Relaxed crystal structures

Ni3Ru2 (Cmcm), relaxed in r2SCAN:
{"group": "Cmcm", "cell": {"a": 12.803, "b": 4.428, "c": 4.169}, "sites": [["Ru", "8g", 0.1003, 0.1642, 0.25], ["Ni", "4c", 0, 0.6543, 0.25], ["Ni", "8g", 0.2, 0.6606, 0.25]]}
